Relaxed structures from a DFT study of Cu on C's site in C (Fd-3m)

They can include metastable forms, forms that only their symmetry keeps from distorting, and reference structures, such as a clean host or a free molecule. Many lattices were held, and may come from another functional. Learned potentials proposed many of the starting structures, and made any amorphous part.

A supercell with the defect (215 C and 1 Cu atoms, charge -1), relaxed in HSE06:
216
Lattice="0 0 10.6793 0 -10.6793 0 10.6793 0 0" pbc="T T T"
C 4.076 -6.843 0.277
C 2.156 -4.726 0.279
C 0.441 -10.237 0.444
C 4.007 -10.24 0.443
C 7.571 -10.238 0.445
C 2.229 -8.471 0.439
C 5.799 -8.478 0.443
C 9.348 -8.452 0.447
C 7.561 -6.674 0.445
C 9.348 -4.895 0.445
C 0.431 -3.091 0.443
C 4.001 -3.098 0.439
C 7.561 -3.117 0.447
C 2.223 -1.329 0.443
C 5.789 -1.332 0.444
C 9.339 -1.332 0.445
C 0.469 -6.666 0.454
C 5.761 -4.904 0.453
C 3.115 -9.354 1.335
C 6.684 -9.355 1.332
C 10.226 -9.354 1.338
C 4.89 -7.593 1.311
C 8.455 -7.562 1.335
Cu 3.114 -5.787 1.333
C 6.661 -5.785 1.335
C 10.248 -5.784 1.335
C 1.34 -3.976 1.312
C 8.454 -4.007 1.335
C 3.115 -2.215 1.335
C 6.682 -2.216 1.338
C 10.226 -2.215 1.332
C 1.332 -0.445 1.335
C 4.898 -0.445 1.335
C 8.455 -0.445 1.335
C 1.342 -7.592 1.359
C 4.887 -3.978 1.357
C 2.223 -10.24 2.227
C 5.79 -10.238 2.225
C 9.339 -10.237 2.225
C 0.432 -8.477 2.227
C 4.001 -8.472 2.231
C 7.562 -8.452 2.223
C 5.761 -6.667 2.216
C 9.348 -6.674 2.224
C 0.469 -4.903 2.216
C 7.56 -4.895 2.224
C 2.228 -3.097 2.231
C 5.797 -3.093 2.226
C 9.347 -3.117 2.223
C 0.44 -1.331 2.226
C 4.007 -1.33 2.227
C 7.57 -1.333 2.225
C 2.156 -6.841 2.393
C 4.071 -4.729 2.391
C 1.333 -9.358 3.125
C 4.896 -9.351 3.116
C 8.452 -9.343 3.115
C 6.662 -7.559 3.109
C 10.232 -7.568 3.118
C 1.34 -5.807 3.144
C 4.887 -5.762 3.142
C 8.454 -5.785 3.112
C 6.676 -4.002 3.118
C 10.246 -4.01 3.11
C 1.333 -2.218 3.116
C 4.896 -2.211 3.125
C 8.457 -2.227 3.115
C 3.115 -0.445 3.118
C 6.679 -0.445 3.116
C 10.23 -0.446 3.116
C 3.103 -7.626 3.176
C 3.125 -3.944 3.175
C 0.44 -10.24 4.008
C 4.006 -10.24 4.011
C 7.565 -10.233 4.005
C 5.782 -8.454 4.004
C 9.342 -8.455 4.005
C 0.431 -6.677 4.028
C 4.001 -6.681 4.022
C 7.561 -6.673 4.002
C 2.228 -4.888 4.022
C 5.797 -4.893 4.027
C 9.347 -4.896 4.002
C 0.447 -3.115 4.004
C 3.999 -3.07 4.049
C 7.567 -3.115 4.005
C 2.223 -1.329 4.011
C 5.789 -1.33 4.008
C 9.344 -1.336 4.005
C 2.23 -8.5 4.05
C 3.114 -9.368 4.919
C 6.675 -9.343 4.893
C 10.232 -9.345 4.896
C 1.332 -7.575 4.909
C 4.896 -7.566 4.901
C 8.451 -7.565 4.893
C 3.115 -5.785 4.905
C 6.682 -5.782 4.904
C 10.226 -5.788 4.905
C 1.333 -4.004 4.901
C 4.896 -3.995 4.908
C 8.457 -4.005 4.893
C 3.116 -2.201 4.918
C 6.677 -2.224 4.896
C 10.234 -2.226 4.893
C 1.332 -0.446 4.898
C 4.898 -0.444 4.898
C 8.454 -0.445 4.895
C 2.225 -10.245 5.795
C 5.787 -10.234 5.784
C 9.343 -10.235 5.785
C 0.441 -8.458 5.791
C 4.006 -8.461 5.79
C 7.565 -8.455 5.783
C 2.223 -6.677 5.79
C 5.789 -6.676 5.788
C 9.339 -6.675 5.788
C 0.44 -4.894 5.788
C 4.007 -4.892 5.79
C 7.57 -4.895 5.787
C 2.223 -3.109 5.79
C 5.789 -3.111 5.79
C 9.344 -3.115 5.783
C 0.443 -1.336 5.784
C 4.005 -1.325 5.794
C 7.566 -1.335 5.785
C 1.332 -9.348 6.676
C 4.898 -9.348 6.673
C 8.455 -9.344 6.675
C 3.115 -7.568 6.675
C 6.679 -7.566 6.674
C 10.23 -7.566 6.676
C 1.332 -5.785 6.675
C 4.898 -5.785 6.674
C 8.455 -5.785 6.674
C 3.115 -4.002 6.675
C 6.679 -4.003 6.675
C 10.23 -4.003 6.674
C 1.332 -2.221 6.674
C 4.898 -2.221 6.675
C 8.455 -2.225 6.675
C 3.115 -0.445 6.674
C 6.676 -0.445 6.675
C 10.233 -0.445 6.675
C 0.443 -10.234 7.565
C 4.005 -10.245 7.554
C 7.566 -10.235 7.564
C 2.224 -8.461 7.559
C 5.789 -8.458 7.559
C 9.344 -8.455 7.566
C 0.441 -6.675 7.561
C 4.007 -6.677 7.559
C 7.571 -6.675 7.561
C 2.223 -4.892 7.559
C 5.79 -4.894 7.561
C 9.339 -4.894 7.562
C 0.441 -3.111 7.559
C 4.006 -3.109 7.559
C 7.565 -3.115 7.566
C 2.225 -1.325 7.554
C 5.787 -1.336 7.565
C 9.343 -1.335 7.564
C 3.116 -9.368 8.431
C 1.334 -7.565 8.448
C 4.897 -7.575 8.44
C 3.115 -5.785 8.445
C 6.683 -5.788 8.444
C 10.226 -5.782 8.445
C 1.333 -3.994 8.44
C 4.896 -4.004 8.448
C 3.114 -2.201 8.431
C 6.677 -9.346 8.453
C 10.234 -9.343 8.456
C 8.458 -7.565 8.456
C 8.452 -4.004 8.456
C 6.675 -2.226 8.456
C 10.232 -2.224 8.454
C 1.332 -0.444 8.451
C 4.898 -0.446 8.451
C 8.455 -0.445 8.454
C 2.224 -10.24 9.338
C 5.789 -10.24 9.341
C 9.344 -10.233 9.344
C 0.448 -8.454 9.345
C 4 -8.5 9.299
C 7.568 -8.455 9.344
C 2.229 -6.681 9.328
C 5.799 -6.677 9.32
C 9.348 -6.673 9.347
C 0.432 -4.892 9.322
C 4.001 -4.889 9.327
C 7.562 -4.896 9.347
C 2.23 -3.07 9.299
C 5.782 -3.116 9.345
C 9.342 -3.114 9.344
C 0.441 -1.329 9.341
C 4.006 -1.329 9.338
C 7.565 -1.337 9.344
C 1.334 -9.35 10.234
C 4.897 -9.359 10.224
C 8.458 -9.343 10.234
C 3.128 -7.625 10.173
C 6.677 -7.568 10.231
C 10.247 -7.559 10.24
C 1.342 -5.761 10.207
C 4.889 -5.808 10.206
C 8.455 -5.785 10.237
C 6.662 -4.01 10.239
C 10.232 -4.001 10.231
C 3.103 -3.943 10.173
C 1.332 -2.21 10.224
C 4.896 -2.218 10.233
C 8.452 -2.226 10.234
C 3.115 -0.445 10.231
C 6.679 -0.446 10.233
C 10.23 -0.444 10.233
